Relaxed surfaces of Mg2GaPN4 (Pmn21)

Miller indices refer to the conventional cell with roughly a = 6.2 Å, b = 5.7 Å, c = 5.1 Å. A slab's termination, or an adsorbate's site, needn't be the most stable one. Unless it was free, the lattice is the bulk crystal's, which may come from another functional.

A (110) slab (6 Ga, 12 Mg, 24 N and 6 P atoms), relaxed in r2SCAN:
48
Lattice="5.0753 0 0 0 8.3354 0 0 0 25.9104" pbc="T T F"
N 1.921 8.301 7.288
Mg 2.602 6.436 7.503
Ga 0.116 7.981 7.503
N 4.604 6.172 7.624
Mg 0.026 2.825 8.11
N 4.198 1.017 8.287
N 1.991 2.531 8.273
P 2.512 1.031 8.417
P 0.043 5.762 9.167
N 1.689 5.818 9.174
Mg 2.525 4.011 9.511
N 4.603 4.222 9.509
N 2.12 0.471 9.993
Mg 5.066 0.515 10.174
N 4.529 6.851 10.27
Ga 2.574 6.962 10.46
Ga 0.04 3.613 11.339
N 1.977 3.759 11.481
Mg 2.53 1.781 11.55
N 4.624 1.731 11.764
Mg 0.004 6.568 12.235
N 2.087 6.357 12.298
P 2.59 4.789 12.607
N 4.231 4.767 12.576
P 0.052 1.282 13.303
N 1.694 1.304 13.334
N 4.625 8.05 13.613
Mg 2.542 7.839 13.675
N 2.086 4.34 14.147
N 4.514 2.312 14.429
Mg 5.067 4.29 14.36
Ga 2.578 2.458 14.572
Ga 0.036 7.445 15.45
N 1.991 7.555 15.641
Mg 2.528 5.556 15.736
N 4.658 5.6 15.918
N 2.065 1.849 16.402
Mg 5.062 2.06 16.399
P 2.581 0.309 16.744
N 4.226 0.253 16.737
P 5.05 5.04 17.493
N 4.529 3.54 17.637
N 1.66 5.054 17.624
Mg 2.564 3.246 17.8
N 2.067 8.234 18.286
Ga 2.653 6.425 18.408
Mg 0.064 7.97 18.407
N 4.459 6.105 18.622

A (010) slab (4 Ga, 8 Mg, 16 N and 4 P atoms), relaxed in r2SCAN:
32
Lattice="5.0753 0 0 0 6.144 0 0 0 23.6599" pbc="T T F"
N 4.62 1.381 7.254
Mg 2.616 1.516 7.341
Mg 2.616 4.628 7.341
N 4.62 4.763 7.254
P 0.013 0 8.046
Ga 0.013 3.072 8.137
N 1.671 0 8.157
N 1.958 3.072 8.411
N 4.492 0 9.62
Ga 2.562 0 9.875
N 4.214 3.072 9.884
P 2.584 3.072 9.959
N 2.067 1.708 10.783
N 2.067 4.436 10.783
Mg 5.059 1.523 10.85
Mg 5.059 4.621 10.85
Mg 2.522 1.549 12.81
Mg 2.522 4.595 12.81
N 4.605 1.364 12.877
N 4.605 4.78 12.877
P 0.047 0 13.701
N 1.676 0 13.776
Ga 0.025 3.072 13.785
N 1.955 3.072 14.04
N 4.495 0 15.249
Ga 2.551 0 15.523
N 4.209 3.072 15.503
P 2.551 3.072 15.614
Mg 0.078 1.556 16.319
Mg 0.078 4.588 16.319
N 2.082 1.691 16.406
N 2.082 4.453 16.406

A (230) slab (14 Ga, 28 Mg, 56 N and 14 P atoms), relaxed in r2SCAN:
112
Lattice="5.0753 0 0 0 21.6023 0 0 0 27.1086" pbc="T T F"
Mg 2.614 20.642 7.214
N 4.605 20.333 7.296
N 1.916 0.896 7.405
Ga 0.114 0.514 7.564
N 4.197 1.718 8.593
P 2.514 1.706 8.722
N 4.648 17.994 8.748
P 0.047 19.568 8.695
N 1.707 19.666 8.714
Mg 0.026 3.522 8.787
N 1.99 3.203 8.897
Mg 2.594 7.176 8.889
Mg 2.642 17.943 8.862
N 4.597 6.897 8.959
N 1.911 9.044 9.032
Ga 0.105 8.696 9.182
N 4.545 20.454 10.005
N 2.121 0.834 10.151
N 4.185 9.891 10.212
Ga 2.589 20.551 10.22
Mg 5.065 0.835 10.335
P 2.5 9.88 10.341
Mg 0.009 11.708 10.345
Mg 2.524 4.422 10.389
N 4.599 4.626 10.427
P 0.037 6.201 10.395
N 1.683 6.258 10.415
Ga 0.038 17.015 10.381
N 1.97 11.377 10.47
N 4.633 15.103 10.499
Mg 2.617 15.247 10.522
N 1.985 17.154 10.59
N 4.523 7.058 11.689
N 2.112 9.036 11.789
Mg 2.528 1.832 11.926
Ga 2.567 7.132 11.898
P 0.019 14.408 11.935
N 4.237 17.938 11.855
P 2.604 17.967 11.916
N 2.091 19.559 11.891
Mg 0.005 19.777 11.873
Mg 5.055 9.042 11.972
Mg 2.502 12.575 11.981
N 4.574 12.814 11.969
N 1.663 14.412 12.021
N 4.624 1.738 12.121
Ga 0.038 3.668 12.096
N 1.975 3.788 12.267
N 4.485 15.204 13.251
N 2.079 17.236 13.33
P 0.051 0.983 13.535
N 4.23 4.563 13.537
Ga 2.555 15.287 13.475
Mg 5.058 17.15 13.528
Mg 2.537 20.76 13.541
N 4.626 20.981 13.518
N 1.693 0.996 13.572
P 2.588 4.576 13.574
N 2.088 6.18 13.59
Mg 0 6.401 13.567
Mg 2.521 10.011 13.58
Ga 0.017 11.874 13.634
N 4.616 9.925 13.778
N 1.948 11.957 13.857
N 4.512 1.771 14.841
Ga 2.575 1.891 15.012
N 2.086 3.821 14.987
N 4.2 12.749 15.087
N 2.036 14.347 15.14
Mg 5.039 14.586 15.128
Mg 2.517 18.119 15.137
Mg 5.065 3.726 15.183
Mg 2.543 7.384 15.236
N 4.629 7.602 15.217
P 0.066 9.194 15.192
P 2.557 12.753 15.173
Ga 0.029 20.029 15.211
N 1.7 9.223 15.254
N 4.65 18.126 15.319
N 1.985 20.103 15.42
N 4.523 10.007 16.519
Mg 0.08 11.914 16.586
N 2.095 12.058 16.61
N 4.508 15.784 16.639
N 2.062 0.933 16.681
Mg 5.061 1.137 16.72
Ga 2.576 10.146 16.727
N 4.22 20.904 16.693
P 2.575 20.96 16.714
Mg 2.528 4.724 16.774
Mg 2.546 15.453 16.764
P 5.037 17.282 16.768
Ga 0.051 6.61 16.889
N 1.648 17.27 16.896
N 4.658 4.725 16.957
N 2.007 6.707 17.103
Ga 2.642 18.466 17.926
N 4.448 18.117 18.077
N 2.059 20.264 18.149
N 4.528 2.356 18.211
Mg 0.104 9.218 18.247
Mg 0.056 19.985 18.219
Mg 2.563 2.037 18.322
P 5.051 3.853 18.387
N 4.245 7.495 18.395
P 2.585 7.593 18.413
N 2.111 9.167 18.36
N 1.66 3.841 18.516
Ga 2.652 5.045 19.544
N 4.453 4.663 19.704
N 2.068 6.828 19.813
Mg 0.076 6.52 19.894

A (120) slab (8 Ga, 16 Mg, 32 N and 8 P atoms), relaxed in r2SCAN:
64
Lattice="5.0753 0 0 0 13.5176 0 0 0 25.3811" pbc="T T F"
N 4.597 12.805 7.303
Mg 2.606 13.117 7.254
N 1.906 1.419 7.647
Ga 0.104 1.029 7.765
N 4.643 10.322 8.474
Mg 2.638 10.261 8.581
P 0.041 11.89 8.607
N 1.7 11.986 8.639
N 4.185 2.108 8.922
P 2.501 2.082 9.045
Mg 0.009 3.891 9.279
N 1.971 3.55 9.368
N 4.632 7.255 9.852
Mg 2.617 7.397 9.898
Ga 0.036 9.163 9.979
N 4.539 12.618 10.012
N 1.982 9.28 10.204
Ga 2.582 12.692 10.237
N 2.112 1.059 10.376
Mg 5.056 1.036 10.556
Mg 2.502 4.562 11.007
N 4.574 4.799 11.022
P 0.018 6.385 11.189
N 1.662 6.379 11.277
P 2.602 9.927 11.618
N 4.236 9.907 11.553
N 2.091 11.513 11.791
Mg 0.001 11.733 11.795
Mg 2.52 1.815 12.27
N 4.616 1.701 12.452
Ga 0.016 3.655 12.554
N 4.484 7.013 12.593
N 1.947 3.712 12.788
Ga 2.554 7.07 12.827
N 2.078 9.024 12.929
Mg 5.057 8.91 13.111
Mg 2.539 12.51 13.586
N 4.629 12.73 13.59
P 0.065 0.798 13.763
N 1.698 0.818 13.828
N 4.2 4.346 14.104
P 2.556 4.34 14.192
N 2.036 5.926 14.359
Mg 5.04 6.163 14.374
Mg 2.518 9.689 14.825
N 4.65 9.666 15.005
Ga 0.045 11.55 15.144
N 4.52 1.445 15.177
Ga 2.574 1.562 15.402
N 2.001 11.625 15.369
Mg 0.08 3.328 15.484
N 2.094 3.47 15.529
N 4.508 7.175 16.013
Mg 2.547 6.834 16.102
P 5.039 8.643 16.336
N 1.648 8.617 16.459
N 4.238 12.257 16.742
Mg 0.1 0.464 16.8
P 2.578 12.352 16.774
N 2.106 0.403 16.907
Ga 2.641 9.696 17.616
N 4.443 9.306 17.734
Mg 0.068 11.125 18.127
N 2.059 11.438 18.078
